Relaxed surfaces of MgHf3N (Cmcm)

Miller indices refer to the conventional cell with roughly a = 3.3 Å, b = 11.9 Å, c = 9.2 Å. A slab's termination, or an adsorbate's site, needn't be the most stable one. Unless it was free, the lattice is the bulk crystal's, which may come from another functional.

A (130) slab (30 Hf, 10 Mg and 10 N atoms), relaxed in r2SCAN:
50
Lattice="7.6842 0 0 0 9.1859 0 0 0 26.2604" pbc="T T F"
Mg 2.334 2.296 7.309
Hf 0.032 0.303 7.959
Hf 0.032 4.29 7.959
Hf 5.367 2.296 8.087
N 5.669 4.631 8.065
N 5.669 9.148 8.065
Mg 1.327 6.889 8.43
Hf 3.561 4.851 8.478
Hf 5.919 6.889 8.506
Hf 3.561 8.927 8.478
Mg 0.25 2.296 10.061
Hf 5.737 0.276 10.384
Hf 3.315 2.296 10.353
Hf 5.737 4.316 10.384
N 3.526 0 10.634
N 3.526 4.593 10.634
Hf 3.84 6.889 10.771
Hf 1.353 4.926 10.855
Hf 1.353 8.853 10.855
Mg 6.83 6.889 11.29
Mg 5.797 2.296 12.593
Hf 3.578 0.256 12.788
Hf 3.578 4.337 12.788
Hf 1.19 2.296 12.934
N 1.444 0 13.13
N 1.444 4.593 13.13
Hf 1.699 6.889 13.326
Hf 6.995 4.849 13.473
Hf 6.995 8.93 13.473
Mg 4.776 6.889 13.668
Mg 3.743 2.296 14.97
Hf 1.536 0.333 15.405
Hf 1.536 4.26 15.405
Hf 6.733 2.296 15.489
N 7.047 0 15.627
N 7.047 4.593 15.627
Hf 4.837 4.869 15.877
Hf 7.259 6.889 15.908
Hf 4.837 8.909 15.877
Mg 2.639 6.889 16.199
Hf 7.012 0.258 17.783
Mg 1.562 2.296 17.83
Hf 4.654 2.296 17.754
Hf 7.012 4.334 17.783
N 4.904 0.038 18.195
N 4.904 4.555 18.195
Hf 5.206 6.889 18.173
Hf 2.857 4.896 18.301
Hf 2.857 8.883 18.301
Mg 0.555 6.889 18.952

A (001) slab (12 Hf, 4 Mg and 4 N atoms), relaxed in r2SCAN with the first 10 atoms held:
20
Lattice="3.2642 0 0 1.6321 5.9223 0 0 0 31.3473" pbc="T T F"
Hf 3.264 0.308 12.093
Mg 1.632 2.914 12.093
Hf 3.264 4.465 14.117
N 0 0 14.389
Hf 1.632 1.457 14.661
Mg 3.264 3.009 16.686
Hf 1.632 5.614 16.686
Hf 1.632 1.457 18.71
N 0 0 18.982
Hf 3.264 4.465 19.254
Mg 3.265 2.949 7.256
Hf 1.633 5.628 7.7
Hf 1.633 1.488 9.498
N 1.632 5.909 9.861
Hf 3.264 4.431 10.042
Hf 3.264 0.323 21.288
Mg 1.632 2.942 21.285
Hf 3.264 4.489 23.313
N 3.264 0.045 23.694
Hf 1.631 1.5 23.773

A (112) slab (48 Hf, 16 Mg and 16 N atoms), relaxed in r2SCAN:
80
Lattice="11.2694 0 0 -1.8909 12.1397 0 0 0 25.384" pbc="T T F"
N 3.796 0.699 7.941
N 9.467 0.761 7.965
Mg 5.502 3.986 7.959
Mg 4.563 9.774 7.995
Hf 8.131 2.223 8.323
Hf 7.162 8.17 8.372
Hf 2.95 2.356 8.654
Hf 1.933 8.366 8.721
Hf 0.025 1.175 8.755
Hf 5.603 0.517 8.85
Hf -0.971 7.236 8.877
Hf 0.706 11.525 8.926
Hf 1.631 5.503 9.048
Hf 4.574 6.681 9.013
Hf 6.729 11.542 9.209
Mg 10.341 4.048 9.267
Mg 9.412 10.042 9.273
Hf 7.661 5.503 9.421
N 1.934 1.136 10.092
N 7.532 1.144 10.052
N 6.529 7.254 10.142
N 0.899 7.212 10.189
Mg 3.747 4.385 10.73
Mg 2.771 10.439 10.714
Hf 6.311 2.849 10.817
Hf 5.358 8.947 10.913
Hf 1.122 2.911 11.186
Hf 9.407 1.841 11.309
Hf 8.441 7.854 11.295
Hf 0.154 8.972 11.256
Hf 3.758 1.108 11.522
Hf 2.796 7.219 11.477
Hf -1.186 12.117 11.515
Hf -0.278 6.029 11.584
Hf 6.801 0.074 11.836
Hf 5.796 6.176 11.885
Mg 7.508 10.67 12.007
Mg 8.38 4.604 12.112
N 5.628 1.732 12.647
N -0.01 1.745 12.653
N -1.011 7.823 12.731
N 4.619 7.837 12.737
Mg 1.868 4.964 13.272
Mg 0.849 11.038 13.377
Hf 4.452 3.393 13.499
Hf 3.446 9.495 13.548
Hf 10.526 3.54 13.8
Hf 7.451 2.35 13.907
Hf 6.489 8.461 13.862
Hf 9.543 9.591 13.869
Hf 10.093 0.597 14.128
Hf 1.807 1.715 14.089
Hf 0.84 7.728 14.075
Hf 9.126 6.657 14.198
Hf 4.89 0.621 14.471
Hf 3.937 6.72 14.567
Mg 6.501 5.184 14.654
Mg 5.586 11.269 14.67
N 3.719 2.315 15.241
N 9.349 2.356 15.195
N 2.716 8.424 15.332
N 8.314 8.432 15.292
Hf 2.586 4.065 15.963
Mg -0.093 5.521 16.117
Mg -1.056 11.666 16.111
Hf 1.628 10.166 16.175
Hf 8.617 4.066 16.336
Hf 5.674 2.888 16.371
Hf -0.05 2.333 16.507
Hf 4.645 9.052 16.534
Hf 7.65 10.184 16.458
Hf -1.046 8.394 16.629
Hf 8.314 1.203 16.663
Hf 7.298 7.213 16.73
Hf 3.086 1.399 17.012
Hf 2.117 7.346 17.061
Mg 4.745 5.583 17.425
N 0.78 8.808 17.419
N 6.452 8.87 17.443
Mg 3.794 11.934 17.389

A (010) slab (18 Hf, 6 Mg and 6 N atoms), relaxed in r2SCAN:
30
Lattice="3.2642 0 0 0 9.1859 0 0 0 32.672" pbc="T T F"
Mg 0 6.889 7.467
Hf 0 0.448 9.04
Hf 0 4.145 9.04
Hf 1.632 6.889 9.978
N 1.632 0.019 10.4
N 1.632 4.574 10.4
Hf 1.632 2.296 10.885
Hf 0 4.897 11.858
Hf 0 8.882 11.858
Mg 0 2.296 13.383
Mg 1.632 6.889 13.431
Hf 1.632 0.266 14.877
Hf 1.632 4.326 14.877
Hf 0 6.889 16.031
N 0 0 16.336
N 0 4.593 16.336
Hf 0 2.296 16.641
Hf 1.632 4.859 17.795
Hf 1.632 8.919 17.795
Mg 1.632 2.296 19.241
Mg 0 6.889 19.289
Hf 0 0.304 20.814
Hf 0 4.289 20.814
Hf 1.632 6.889 21.787
N 1.632 4.612 22.272
N 1.632 9.167 22.272
Hf 1.632 2.296 22.694
Hf 0 5.041 23.632
Hf 0 8.738 23.632
Mg 0 2.296 25.205

A (131) slab (60 Hf, 20 Mg and 20 N atoms), relaxed in r2SCAN:
100
Lattice="9.7486 0 0 -3.2789 15.0145 0 0 0 27.1319" pbc="T T F"
N 4.555 1.425 7.815
Hf 3.697 3.21 7.923
Hf 2.343 10.524 8.058
Hf 6.495 1.23 8.411
Mg 0.681 5.485 8.351
Mg -1.032 12.997 8.445
Mg 5.345 5.652 8.544
Mg 3.653 13.212 8.499
Hf 4.883 8.653 8.558
Hf 6.11 14.889 8.625
N 8.659 1.857 8.705
Hf 7.793 7.368 8.666
N 7.013 9.341 8.669
Hf 7.861 3.899 9.025
Hf 6.183 11.363 8.981
Hf 0.971 2.612 9.242
Hf -0.636 10.111 9.223
Hf 3.499 0.683 9.451
Hf 1.875 8.137 9.621
N 3.219 2.811 9.924
N 1.577 10.28 9.985
Hf 1.301 12.441 10.328
Hf 2.934 5.005 10.366
Hf 5.407 3.097 10.736
Hf 3.776 10.492 10.712
Hf 8.369 1.708 10.992
Hf 6.722 9.213 10.975
Mg 5.904 0.055 11.082
N 5.913 11.301 11.149
Mg -2.182 14.983 11.131
N 7.576 3.776 11.179
Mg -0.549 7.484 11.191
Mg 4.308 7.533 11.175
Hf 6.743 5.836 11.338
Hf 5.087 13.346 11.278
Hf -1.653 11.993 11.448
Hf -0.005 4.508 11.48
Hf 2.438 2.561 11.969
Hf 0.787 10.06 11.987
N 2.151 4.716 12.393
N 0.487 12.224 12.364
Hf 1.88 6.874 12.746
Hf 0.228 14.373 12.74
Hf 2.668 12.434 13.148
Hf 4.339 4.901 13.183
Hf 7.281 3.649 13.335
Hf 5.629 11.168 13.295
Mg 4.864 1.93 13.504
Mg 3.238 9.446 13.509
N 4.816 13.18 13.528
Mg -0.034 1.904 13.627
N 6.484 5.669 13.604
Mg -1.687 9.403 13.623
Hf 7.298 0.185 13.797
Hf 5.671 7.681 13.837
Hf -2.788 13.947 13.949
Hf -1.117 6.414 13.984
Hf 1.324 4.475 14.391
Hf -0.329 11.974 14.386
N -0.6 14.133 14.739
N 1.064 6.625 14.768
Hf 0.764 8.789 15.144
Hf 2.392 1.273 15.163
Hf 3.204 6.856 15.684
Hf 1.556 14.34 15.652
Hf 4.557 13.013 15.793
Hf 6.213 5.502 15.854
Mg 2.101 11.364 15.941
N 7.002 0.058 15.953
Mg 8.675 3.779 16.05
Mg 3.733 3.866 16.001
N 5.387 7.548 15.983
Mg 6.992 11.316 15.956
Hf 6.21 2.126 16.14
Hf 4.578 9.636 16.157
Hf 9.172 0.737 16.396
Hf 7.524 8.356 16.419
Hf 0.25 6.408 16.804
Hf -1.383 13.844 16.766
N -0.026 8.569 17.147
N 1.611 1.023 17.208
Hf -0.324 10.712 17.511
Hf 1.332 3.151 17.681
Hf 3.859 1.222 17.89
Hf 2.187 8.737 17.908
Hf 3.439 14.95 18.107
Hf 5.117 7.486 18.151
N 5.92 1.977 18.427
Hf 5.19 3.96 18.507
N 4.287 9.508 18.463
Hf 3.507 11.481 18.466
Mg 7.647 5.636 18.633
Hf 6.417 10.196 18.574
Mg 5.955 13.197 18.588
Hf 8.084 2.605 18.721
Mg 2.583 5.852 18.687
Mg 0.87 13.363 18.781
Hf -0.792 8.325 19.074
Hf 1.133 0.625 19.209
N 0.275 2.409 19.317

A (011) slab (18 Hf, 6 Mg and 6 N atoms), relaxed in r2SCAN with the first 10 atoms held:
30
Lattice="3.2642 0 0 0 14.9891 0 0 0 25.5106" pbc="T T F"
Hf 1.632 0.701 11.129
Hf 0 13.055 11.647
Hf 1.632 5.227 12.077
Mg 0 2.76 12.726
N 0 6.545 12.755
Mg 0 10.33 12.784
N 1.632 14.039 12.755
Hf 1.632 7.863 13.433
Hf 0 0.035 13.863
Hf 1.632 12.389 14.381
Hf 0 10.995 7.713
Hf 1.632 8.547 8.062
Hf 0 0.591 8.627
Mg 1.632 5.708 8.962
N 1.632 1.973 9.086
Mg 1.632 13.126 9.052
N 0 9.422 9.238
Hf 0 3.236 9.818
Hf 1.632 10.413 10.317
Hf 0 7.705 10.72
Hf 0 5.384 14.791
Hf 1.632 2.677 15.194
Hf 0 9.854 15.692
N 0 3.668 16.272
N 1.632 11.116 16.424
Mg 1.632 7.382 16.548
Mg 1.632 14.952 16.459
Hf 0 12.499 16.884
Hf 1.632 4.543 17.448
Hf 0 2.095 17.798

A (021) slab (18 Hf, 6 Mg and 6 N atoms), relaxed in r2SCAN with the first 14 atoms held:
30
Lattice="3.2642 0 0 1.6321 10.9295 0 0 0 29.8934" pbc="T T F"
Hf 1.632 3.576 12.438
Hf 3.264 9.066 12.477
Mg 3.264 6.118 12.645
Hf 3.264 0.795 12.864
N 1.632 9.627 13.85
Hf 1.632 7.53 14.835
Mg 1.632 2.207 15.054
Hf 3.264 10.188 15.222
Hf 3.264 4.749 15.261
N 1.632 5.767 16.338
Hf 3.264 6.785 17.416
Hf 3.264 1.346 17.455
Mg 1.632 9.327 17.623
Hf 1.632 4.004 17.842
Mg 1.632 2.877 7.615
Hf 1.632 5.903 7.564
Hf 3.264 8.335 8.016
N 3.264 6.38 8.962
Hf 3.264 4.292 9.816
Mg 1.632 9.952 10.003
Hf 1.632 1.564 10.322
Hf 1.632 6.977 10.304
N 3.264 2.565 11.364
N 1.632 1.927 18.828
Hf 3.264 10.729 19.571
Hf 3.264 2.354 20.19
Mg 3.264 5.394 20.201
Hf 1.632 8.071 20.321
N 3.264 9.192 21.348
Hf 1.632 10.494 21.952

A (134) slab (42 Hf, 14 Mg and 14 N atoms), relaxed in r2SCAN:
70
Lattice="7.6842 0 0 0.6354 13.6251 0 0 0 26.0222" pbc="T T F"
Mg 6.381 9.805 7.351
Hf 6.119 12.928 7.614
Hf 1.983 6.351 7.872
Hf 5.704 5.633 7.992
Hf 1.844 9.69 7.958
Mg 1.245 2.328 8.119
Hf 5.758 2.608 8.238
N 7.716 6.115 8.228
N 4.18 12.907 8.196
Hf 2.072 12.791 8.298
Mg 4.336 8.046 9.042
Hf 4.308 11.068 9.283
Hf 7.486 7.919 9.481
Hf 3.435 3.97 9.625
Hf 3.812 0.858 9.718
N 5.665 4.343 9.665
Hf 7.862 4.625 9.747
N 2.105 11.166 9.654
Hf 7.553 11.045 9.899
Mg 6.865 0.463 9.956
Mg 2.347 6.369 10.88
Hf 2.156 9.35 10.915
Hf 5.371 6.017 11.21
Hf 1.372 2.036 11.284
N 3.515 2.484 11.332
Hf 5.665 2.876 11.313
N 7.677 9.307 11.338
Hf 2.292 12.536 11.48
Hf 5.526 9.205 11.701
Mg 5.418 12.268 11.694
Hf 7.784 7.474 12.582
Mg 7.886 4.423 12.677
Hf 3.246 4.183 12.869
Hf 6.983 0.202 13.029
N 1.444 0.619 13.011
Hf 3.59 1.036 12.993
N 5.604 7.432 13.011
Hf 7.963 10.68 13.154
Mg 3.322 10.44 13.345
Hf 3.424 7.389 13.44
Mg 5.791 2.595 14.329
Hf 5.683 5.658 14.321
Hf 1.232 2.327 14.542
N 3.532 5.556 14.684
Hf 5.543 11.987 14.709
N 7.694 12.379 14.691
Hf 2.152 12.827 14.738
Hf 5.838 8.846 14.812
Hf 1.368 5.513 15.107
Mg 1.178 8.494 15.142
Mg 3.708 0.774 16.066
Hf 3.655 3.818 16.123
Hf 6.761 0.38 16.304
Hf 3.346 10.238 16.275
N 1.42 3.697 16.368
N 5.543 10.52 16.357
Hf 7.774 10.893 16.397
Hf 3.722 6.944 16.541
Hf 6.901 3.795 16.74
Mg 6.873 6.817 16.981
Hf 1.452 2.072 17.724
N 7.029 1.956 17.826
N 3.492 8.748 17.794
Hf 5.451 12.255 17.784
Mg 2.28 12.535 17.903
Hf 5.504 9.23 18.03
Hf 1.68 5.173 18.064
Hf 1.541 8.512 18.15
Hf 5.09 1.935 18.408
Mg 4.828 5.058 18.671

A (043) slab (30 Hf, 10 Mg and 10 N atoms), relaxed in r2SCAN with the first 21 atoms held:
50
Lattice="3.2642 0 0 1.6321 25.5574 0 0 0 26.8122" pbc="T T F"
Hf 3.264 14.444 11.209
Mg 1.632 11.91 11.502
Hf 3.264 24.936 11.757
Hf 1.632 22.254 11.895
N 1.632 15.653 12.068
Hf 1.632 9.052 12.24
Hf 3.264 6.369 12.379
Mg 1.632 19.395 12.634
Hf 3.264 16.861 12.926
N 3.264 23.071 13.132
Hf 1.632 3.724 13.338
Mg 3.264 1.19 13.63
Hf 1.632 14.216 13.886
Hf 3.264 11.533 14.024
N 3.264 4.932 14.196
Hf 1.632 23.889 14.369
Hf 3.264 21.206 14.507
Mg 3.264 8.675 14.763
Hf 1.632 6.141 15.055
N 1.632 12.351 15.261
Hf 1.632 18.561 15.467
Hf 3.264 18.209 7.688
Hf 1.632 20.7 7.684
Mg 3.264 15.245 8.306
N 1.632 18.936 8.967
Mg 3.264 22.642 9.31
Hf 1.632 25.146 9.266
Hf 1.632 7.535 9.767
Hf 3.264 10.014 9.779
N 1.632 0.902 9.907
Hf 1.632 17.036 10.198
Hf 3.264 19.768 10.179
Mg 1.632 4.622 10.342
Hf 3.264 2.05 10.81
N 3.264 8.231 11.054
Mg 3.264 15.963 15.93
Hf 1.632 0.8 16.07
Hf 3.264 3.531 16.053
Hf 1.632 10.414 16.405
N 3.264 19.702 16.37
Hf 3.264 13.028 16.521
Mg 3.264 23.502 16.947
Hf 1.632 21.019 17.004
N 3.264 1.631 17.276
Hf 3.264 7.966 17.664
Mg 1.632 5.341 18.069
N 1.632 9.265 18.451
Hf 1.632 2.355 18.556
Hf 1.632 25.433 18.574
Hf 3.264 10.659 18.789

A (131) slab (30 Hf, 10 Mg and 10 N atoms), relaxed in r2SCAN with the first 17 atoms held:
50
Lattice="7.6842 0 0 2.0799 9.5241 0 0 0 26.7425" pbc="T T F"
Mg 0.239 1.044 11.169
Hf 3.441 7.846 11.385
Hf 3.287 0.938 11.557
Hf 5.688 2.925 11.963
N 3.524 3.101 12.353
Hf 1.361 3.276 12.742
Hf 3.762 5.264 13.149
Hf 5.688 7.88 13.32
Mg 6.81 5.158 13.537
Mg 5.843 0.38 13.595
N 3.524 7.531 13.566
Hf 9.045 7.181 13.812
Hf 1.207 0.273 13.983
Hf 3.608 2.261 14.39
N 1.444 2.436 14.779
Hf 6.966 2.612 15.169
Hf 1.682 4.599 15.575
N 7.293 4.74 7.826
Hf 5.358 4.322 7.934
Mg 2.476 1.768 8.387
Hf 7.896 6.596 8.418
Mg 3.26 6.423 8.587
Hf 2.125 9.168 8.642
N 7.722 8.838 8.691
Hf 5.559 8.486 9.029
Hf 5.339 1.492 9.245
Hf 7.782 3.539 9.455
N 5.63 3.727 9.917
Hf 3.422 3.894 10.337
Hf 5.814 5.922 10.729
Hf 7.797 8.519 10.986
Mg 8.893 5.783 11.106
N 5.613 8.19 11.168
Hf 3.629 7.234 15.802
Mg 4.707 4.483 15.974
N 9.14 6.872 15.96
Mg 5.819 9.256 15.986
Hf 6.945 6.533 16.158
Hf 8.839 9.134 16.432
Hf 1.521 1.613 16.811
N 7.034 1.803 17.158
Hf 4.879 1.961 17.534
Hf 7.307 4.013 17.909
Hf 1.506 6.581 18.121
Hf 4.934 5.919 18.484
N 7.034 6.228 18.457
Hf 6.839 8.449 18.604
Mg 3.798 8.671 18.605
Mg 2.565 3.758 18.683
Hf 7.12 1.044 19.099

A (150) slab (36 Hf, 12 Mg and 12 N atoms), relaxed in r2SCAN:
60
Lattice="9.1859 0 0 0 10.083 0 0 0 25.6215" pbc="T T F"
Mg 6.889 5.087 7.471
Hf 4.757 2.615 7.917
Hf 9.022 2.615 7.917
N 4.643 0.466 7.971
N 9.136 0.466 7.971
Hf 2.296 0.632 8.064
Mg 2.296 5.856 8.056
Hf 6.889 0.382 8.44
Hf 0.246 8.492 8.374
Hf 4.347 8.492 8.374
Mg 6.889 7.515 9.347
Hf 2.296 3.232 9.695
Hf 4.826 5.313 9.72
Hf 8.953 5.313 9.72
N 0.01 3.122 9.968
N 4.583 3.122 9.968
Hf 6.889 2.926 10.117
Hf 0.252 0.92 10.27
Hf 4.341 0.92 10.27
Mg 2.296 8.791 10.459
Mg 6.889 0.103 11.402
Hf 2.296 5.973 11.546
Hf 4.891 7.947 11.601
Hf 8.888 7.947 11.601
N 0.005 5.789 11.855
N 4.588 5.789 11.855
Hf 0.25 3.602 12.063
Hf 4.343 3.602 12.063
Hf 6.889 5.569 12.111
Mg 2.296 1.406 12.421
Mg 6.889 2.689 13.201
Hf 2.296 8.609 13.51
Hf 4.843 0.493 13.559
Hf 8.936 0.493 13.559
N 4.598 8.389 13.766
N 9.18 8.389 13.766
Hf 0.298 6.23 14.02
Hf 4.295 6.23 14.02
Hf 6.889 8.204 14.076
Mg 2.296 3.991 14.22
Mg 6.889 5.386 15.162
Hf 4.845 3.175 15.352
Hf 8.934 3.175 15.352
Hf 2.296 1.168 15.505
N 4.603 0.973 15.653
N 9.176 0.973 15.653
Hf 6.889 0.863 15.927
Hf 0.233 8.865 15.902
Hf 4.36 8.865 15.902
Mg 2.296 6.662 16.275
Hf 2.296 3.712 17.182
Hf 4.839 5.686 17.248
Hf 8.94 5.686 17.248
Hf 6.889 3.463 17.557
Mg 6.889 8.322 17.566
Hf 0.164 1.479 17.705
Hf 4.429 1.479 17.705
N 0.05 3.628 17.651
N 4.543 3.628 17.651
Mg 2.296 9.09 18.15

A (152) slab (36 Hf, 12 Mg and 12 N atoms), relaxed in r2SCAN:
60
Lattice="10.083 0 0 -4.7994 9.9541 0 0 0 25.1554" pbc="T T F"
Mg 1.87 1.337 7.616
Hf 0.161 6.381 7.807
Hf -2.116 8.312 8.001
Hf 5.359 3.74 8.181
N 0.014 8.526 8.212
Hf -0.644 3.269 8.334
Mg 3.045 5.747 8.303
N 7.408 3.603 8.408
Hf 2.092 8.567 8.659
Hf 4.539 0.687 8.925
Mg 9.398 0.39 9.214
Hf -2.351 5.597 9.279
Hf 5.277 7.42 9.586
N 4.892 2.746 9.938
Hf 2.663 3.114 9.875
Hf 7.084 2.239 10.046
N -2.642 7.764 10.006
Mg 0.417 5.047 10.383
Hf -0.453 7.902 10.398
Hf 2.018 0.032 10.551
Hf 4.987 4.752 11.124
Hf 2.619 6.787 11.32
Mg 1.747 9.617 11.314
Hf -0.033 2.309 11.526
N 2.153 2.037 11.738
N 4.787 6.983 11.681
Hf 4.342 1.676 11.829
Mg 7.895 4.315 12.023
Hf -3.131 7.159 12.015
Hf 4.561 9.234 12.266
Hf 2.396 4.027 12.89
Hf 0.005 6.102 13.141
Mg -0.939 8.946 13.132
Hf 7.414 1.631 13.326
N -0.48 1.27 13.417
N 2.17 6.278 13.474
Hf 1.706 0.998 13.629
Mg 5.21 3.644 13.841
Hf 4.338 6.474 13.835
Hf 1.97 8.509 14.032
Hf -0.345 3.275 14.604
Hf 7.41 5.359 14.758
Mg -3.543 8.214 14.773
Hf 4.672 1.068 15.109
N -0.484 5.498 15.149
N 6.864 0.562 15.217
Hf 9.094 0.193 15.28
Hf 1.68 5.841 15.57
Mg 2.358 2.918 15.941
Hf -0.775 7.664 15.877
Hf 7.218 2.62 16.231
Hf 4.865 4.694 16.496
N -0.451 9.658 16.747
Hf 2.317 0.038 16.822
N 6.943 4.735 16.943
Mg 3.912 7.514 16.853
Hf 1.598 9.521 16.974
Hf -1.01 4.949 17.155
Hf -3.287 6.88 17.348
Mg -0.197 1.97 17.539
